Relaxed structures from a DFT study of gaseous SO2F; name: fluorodioxosulfur

They can include metastable forms and fragments. An ion may have rearranged or come apart. Learned potentials proposed many of the starting structures.

The neutral form of SO2F (1 F, 2 O and 1 S atoms, doublet), relaxed in ωB97X-D3(BJ):
4
pbc="F F F"
S -0.219 0.002 -0.254
O 0.769 -0.865 -0.825
O -0.032 1.416 -0.12
F -0.518 -0.553 1.199

The cation of SO2F (1 F, 2 O and 1 S atoms, charge +1, singlet), relaxed in ωB97X-D3(BJ):
4
pbc="F F F"
S 0.034 0.045 -0.088
O 0.473 -0.879 -1.031
O -0.054 1.433 -0.047
F -0.453 -0.599 1.166

The anion of SO2F (1 F, 2 O and 1 S atoms, charge -1, singlet), relaxed in ωB97X-D3(BJ):
4
pbc="F F F"
S 0.45 0.135 0.122
O 0.571 -0.836 -0.969
O -0.274 1.349 -0.261
F -0.748 -0.648 1.108
